Relaxed structures from a DFT study of one Sc atom on free-standing monolayer 1H-WS2 with one S vacancy in the upper face

They can include metastable forms and reference structures, such as a clean host or a free molecule. Learned potentials proposed many of the starting structures, and made any amorphous part.

A slab (S53ScW27, net moment 1 μB), relaxed in r2SCAN+rVV10:
81
Lattice="14.2655 8.2362 0 -14.2655 8.2362 0 0 0 17" pbc="T T F"
S -0.001 0 6.638
S -1.588 2.821 6.712
S 11.054 8.218 6.729
S -1.621 13.701 6.729
S 1.649 13.687 6.713
S -4.759 2.749 6.808
S 4.755 2.746 6.83
S 1.593 2.753 6.759
S -9.478 5.481 6.8
S -6.33 5.496 6.829
S -3.175 5.509 6.817
S 0.008 5.525 6.8
S 3.177 5.486 6.831
S 6.337 5.488 6.84
S 9.494 5.482 6.81
S -11.085 8.24 6.759
S -7.926 8.245 6.831
S -4.757 8.246 6.841
S 1.595 8.243 6.829
S 4.762 8.23 6.841
S 7.926 8.239 6.827
S -1.587 8.25 6.827
S -6.345 10.98 6.84
S -3.167 10.982 6.827
S 0.001 10.977 6.808
S 3.183 10.969 6.817
S 6.351 10.973 6.827
W -1.564 0.944 8.19
W 0.035 14.647 8.191
W 1.515 0.874 8.271
W -0.005 3.657 8.316
W 11.116 6.418 8.314
W 3.164 14.641 8.316
W 3.154 3.641 8.378
W -6.332 3.661 8.387
W -3.158 3.656 8.354
W 6.336 3.658 8.402
W -7.923 6.409 8.385
W -4.75 6.41 8.396
W -1.581 6.412 8.378
W 1.588 6.407 8.385
W 4.754 6.4 8.404
W 7.933 6.409 8.39
W -9.536 9.148 8.378
W -6.346 9.154 8.404
W -3.166 9.161 8.399
W 0.005 9.159 8.387
W 3.176 9.155 8.396
W 6.351 9.151 8.399
W 9.537 9.157 8.362
W -4.749 11.902 8.39
W -1.568 11.917 8.363
W 1.587 11.91 8.354
W 4.762 11.897 8.378
S -4.73 2.744 9.932
S -1.53 2.671 9.869
S 1.513 2.66 9.892
S -9.533 5.505 9.92
S -3.153 5.473 9.94
S 0 5.465 9.92
S 9.552 5.515 9.924
S -11.205 8.217 9.891
S 7.961 8.243 9.947
S 11.217 8.247 9.887
S -3.147 11.009 9.947
S 0.011 11.005 9.932
S 3.163 11.005 9.94
S -1.515 13.828 9.888
S 1.548 13.813 9.869
S 4.732 2.732 9.95
S -6.339 5.491 9.953
S 3.155 5.468 9.953
S 6.348 5.492 9.963
S -7.953 8.235 9.953
S -4.752 8.24 9.962
S -1.577 8.238 9.952
S 1.586 8.238 9.953
S 4.76 8.237 9.962
S -6.336 10.989 9.963
S 6.346 10.988 9.952
Sc 13.93 8.044 10.362

A slab (S53ScW27, net moment 1 μB), relaxed in r2SCAN+rVV10:
81
Lattice="14.2655 8.2362 0 -14.2655 8.2362 0 0 0 17" pbc="T T F"
S -0.001 0.022 6.639
S -1.591 2.81 6.73
S 1.589 2.812 6.729
S -11.03 8.222 6.714
S 11.028 8.222 6.713
S -4.761 2.768 6.81
S 4.759 2.768 6.809
S -9.486 5.488 6.802
S -6.329 5.506 6.829
S -3.173 5.509 6.828
S -0.001 5.531 6.811
S 3.171 5.51 6.827
S 6.326 5.507 6.828
S 9.484 5.488 6.8
S -7.908 8.252 6.819
S -4.747 8.254 6.842
S -1.585 8.262 6.841
S 1.583 8.262 6.841
S 4.745 8.255 6.842
S 7.906 8.252 6.819
S -6.342 10.991 6.83
S -3.164 10.999 6.831
S -0.001 11.002 6.831
S 3.162 10.999 6.832
S 6.34 10.991 6.83
S -1.589 13.736 6.759
S 1.587 13.737 6.76
W -12.667 9.142 8.19
W 12.666 9.138 8.192
W -0.001 3.658 8.315
W -11.098 6.433 8.317
W 11.095 6.432 8.316
W -0.003 14.744 8.271
W -6.337 3.674 8.389
W -3.162 3.656 8.364
W 3.16 3.657 8.363
W 6.335 3.674 8.388
W -7.923 6.421 8.38
W -4.75 6.418 8.4
W -1.585 6.419 8.391
W 1.583 6.419 8.391
W 4.748 6.419 8.4
W 7.921 6.421 8.379
W -9.522 9.164 8.355
W -6.341 9.165 8.397
W -3.166 9.176 8.405
W -0.001 9.177 8.403
W 3.164 9.176 8.405
W 6.339 9.166 8.398
W 9.52 9.164 8.355
W -4.755 11.914 8.385
W -1.577 11.941 8.378
W 1.575 11.942 8.379
W 4.753 11.914 8.386
S -4.741 2.745 9.934
S -1.533 2.654 9.888
S 1.532 2.657 9.887
S 4.739 2.745 9.933
S -9.535 5.525 9.922
S -3.159 5.477 9.948
S -0.001 5.464 9.925
S 3.157 5.478 9.948
S 9.532 5.525 9.921
S -11.19 8.247 9.869
S 11.187 8.245 9.87
S -7.95 8.252 9.941
S 7.948 8.251 9.941
S -1.549 13.853 9.892
S 1.545 13.853 9.892
S -6.344 5.504 9.954
S 6.342 5.504 9.953
S -1.583 8.25 9.964
S 1.58 8.25 9.964
S -4.754 8.253 9.964
S 4.752 8.253 9.964
S -6.342 11.001 9.954
S -3.159 11.027 9.953
S -0.001 11.03 9.951
S 3.156 11.027 9.954
S 6.34 11.001 9.955
Sc 0.004 0.406 10.361

A slab (S53ScW27, net moment 1 μB), relaxed in r2SCAN+rVV10:
81
Lattice="14.2655 8.2362 0 -14.2655 8.2362 0 0 0 17" pbc="T T F"
Sc 0 14.55 6.097
S -0.002 0.103 7.564
S 11.017 8.246 7.648
S -1.613 2.747 7.7
S 1.608 2.744 7.702
S -4.773 2.758 7.746
S 4.769 2.757 7.747
S -9.468 5.476 7.722
S 9.468 5.478 7.722
S -11.022 8.246 7.651
S -1.602 13.722 7.696
S 1.602 13.719 7.699
S -6.321 5.492 7.763
S -3.166 5.493 7.764
S -0.002 5.479 7.758
S 3.163 5.491 7.764
S 6.318 5.491 7.764
S -7.892 8.241 7.752
S -4.738 8.238 7.78
S -1.582 8.233 7.784
S 1.579 8.232 7.784
S 4.735 8.235 7.78
S 7.889 8.24 7.751
S -6.335 10.979 7.766
S -3.16 10.979 7.771
S -0.001 10.978 7.766
S 3.159 10.977 7.771
S 6.332 10.977 7.765
W -11.057 6.44 9.247
W 11.056 6.445 9.247
W -12.645 9.039 9.167
W 12.64 9.044 9.162
W -3.172 3.642 9.299
W -0.003 3.604 9.273
W 3.168 3.641 9.3
W 6.34 3.659 9.323
W -7.915 6.407 9.311
W -4.742 6.402 9.337
W -1.581 6.388 9.333
W 1.577 6.388 9.334
W 4.739 6.4 9.337
W 7.913 6.407 9.311
W -9.504 9.149 9.29
W 9.5 9.15 9.289
W -6.33 9.152 9.333
W -3.161 9.159 9.345
W -0.001 9.158 9.342
W 3.159 9.157 9.345
W 6.327 9.151 9.333
W -4.75 11.909 9.318
W -1.564 11.918 9.315
W 1.563 11.916 9.315
W 4.748 11.908 9.318
W 7.922 11.896 9.323
W 0.009 14.857 9.256
S -1.559 2.601 10.793
S 1.553 2.6 10.794
S -11.152 8.223 10.833
S 11.15 8.227 10.831
S -1.546 13.88 10.803
S 1.552 13.875 10.808
S -0.002 5.42 10.871
S -9.525 5.515 10.859
S -6.341 5.49 10.888
S -3.155 5.455 10.892
S 3.152 5.453 10.892
S 6.339 5.489 10.888
S 9.525 5.517 10.859
S -7.937 8.237 10.878
S -4.747 8.236 10.903
S -1.579 8.228 10.903
S 1.576 8.227 10.903
S 4.745 8.234 10.903
S 7.935 8.237 10.878
S -9.522 10.966 10.872
S -6.333 10.991 10.888
S -3.153 11.02 10.89
S -0.001 11.018 10.896
S 3.152 11.018 10.89
S 6.331 10.99 10.887
S 9.519 10.967 10.87

A slab (S53ScW27, net moment 1 μB), relaxed in r2SCAN+rVV10:
81
Lattice="14.2655 8.2362 0 -14.2655 8.2362 0 0 0 17" pbc="T T F"
Sc 12.517 7.236 6.185
S -14.204 8.255 7.415
S -1.536 13.531 7.481
S 1.626 13.654 7.537
S -1.603 2.797 7.574
S 1.61 2.783 7.585
S -9.498 5.485 7.647
S 0.002 5.535 7.636
S 9.508 5.488 7.606
S -11.112 8.263 7.61
S 11.042 8.373 7.571
S -3.189 10.924 7.635
S 0.021 10.912 7.636
S 4.757 2.746 7.66
S -4.78 2.78 7.673
S -6.348 5.495 7.689
S -3.186 5.497 7.677
S 3.183 5.498 7.666
S 6.337 5.492 7.664
S -7.938 8.235 7.669
S -4.773 8.219 7.684
S -1.593 8.223 7.669
S 1.601 8.23 7.672
S 4.761 8.237 7.685
S 7.909 8.254 7.657
S -6.352 10.968 7.66
S 3.189 10.958 7.658
S 6.342 10.985 7.685
W 0.007 14.627 8.98
W -1.42 0.994 9.082
W 1.445 0.961 9.097
W -3.086 14.643 9.091
W 3.121 14.633 9.146
W -3.157 3.652 9.217
W -0.002 3.679 9.155
W 3.161 3.655 9.209
W 6.34 3.66 9.224
W -7.945 6.412 9.236
W -1.586 6.402 9.229
W 1.591 6.403 9.227
W 4.761 6.403 9.24
W 7.944 6.416 9.202
W -6.356 9.149 9.239
W -3.178 9.139 9.234
W 0.004 9.13 9.228
W -9.542 9.151 9.208
W 3.174 9.151 9.243
W 6.347 9.152 9.246
W 9.498 9.181 9.212
W -1.578 11.844 9.17
W -4.742 11.896 9.191
W 1.582 11.891 9.18
W 4.746 11.902 9.229
W -6.345 3.67 9.252
W -4.763 6.4 9.254
S 11.254 8.247 10.637
S -1.504 13.787 10.638
S -1.5 2.682 10.744
S 1.515 2.689 10.733
S -11.258 8.247 10.69
S -4.665 13.765 10.702
S 1.492 13.809 10.681
S -4.734 2.74 10.799
S 4.736 2.734 10.78
S -6.361 5.499 10.815
S -3.158 5.468 10.799
S 0.004 5.467 10.771
S 3.167 5.47 10.792
S 6.37 5.492 10.784
S -7.971 8.244 10.795
S -4.767 8.239 10.808
S -1.587 8.228 10.798
S 1.587 8.226 10.801
S 4.761 8.233 10.808
S 7.96 8.226 10.79
S -6.325 10.999 10.78
S -3.161 10.999 10.769
S 0.001 10.987 10.763
S 3.146 11.007 10.787
S 6.328 10.988 10.809
S 4.69 13.756 10.764

A slab (S53ScW27, net moment 1 μB), relaxed in r2SCAN+rVV10:
81
Lattice="14.2655 8.2362 0 -14.2655 8.2362 0 0 0 17" pbc="T T F"
Sc 0 1.958 6.195
S 0 16.384 7.449
S -1.74 2.794 7.521
S 1.735 2.797 7.53
S -3.207 5.521 7.644
S -0.001 5.515 7.602
S 3.205 5.52 7.646
S -11.048 8.22 7.562
S 11.044 8.219 7.56
S -0.001 10.965 7.648
S -4.773 13.71 7.643
S -1.6 13.676 7.576
S 1.598 13.677 7.577
S 4.77 13.71 7.643
S -6.35 5.493 7.674
S 6.347 5.493 7.675
S -7.916 8.235 7.664
S -4.767 8.242 7.68
S -1.595 8.245 7.656
S 1.594 8.245 7.657
S 4.765 8.242 7.681
S 7.913 8.235 7.664
S -9.463 10.988 7.652
S -6.336 10.976 7.676
S -3.177 10.969 7.66
S 3.175 10.968 7.661
S 6.334 10.976 7.676
S 9.46 10.987 7.651
W 1.558 0.9 9.031
W 12.705 9.132 9.028
W 0 3.62 9.095
W -0.002 14.658 9.063
W -3.204 3.673 9.188
W 3.204 3.674 9.193
W -7.938 6.406 9.226
W -4.765 6.409 9.236
W -1.592 6.397 9.194
W 1.589 6.397 9.195
W 4.763 6.41 9.238
W 7.936 6.406 9.227
W -9.529 9.147 9.194
W -0.001 9.146 9.217
W 9.527 9.146 9.193
W -6.349 9.152 9.244
W -3.172 9.151 9.234
W 3.17 9.152 9.235
W 6.347 9.152 9.244
W -7.915 11.897 9.237
W -4.749 11.896 9.227
W -1.581 11.9 9.198
W 1.579 11.9 9.198
W 4.747 11.897 9.227
W 7.913 11.898 9.235
W -3.149 14.644 9.15
W 3.147 14.644 9.152
S -1.537 2.66 10.652
S 1.536 2.663 10.656
S -0.002 5.418 10.707
S -11.225 8.242 10.692
S 11.223 8.242 10.691
S -1.528 13.807 10.708
S 1.524 13.807 10.707
S -6.354 5.493 10.8
S -3.158 5.474 10.776
S 3.155 5.478 10.779
S 6.352 5.494 10.801
S -7.966 8.238 10.788
S -4.758 8.237 10.804
S -1.579 8.215 10.779
S 1.577 8.216 10.779
S 4.756 8.238 10.805
S 7.965 8.239 10.788
S -9.525 10.967 10.777
S -6.332 10.987 10.803
S -3.151 10.998 10.788
S -0.001 10.993 10.77
S 3.149 10.998 10.788
S 6.331 10.988 10.803
S 9.526 10.969 10.774
S -4.708 13.748 10.762
S 4.706 13.748 10.763
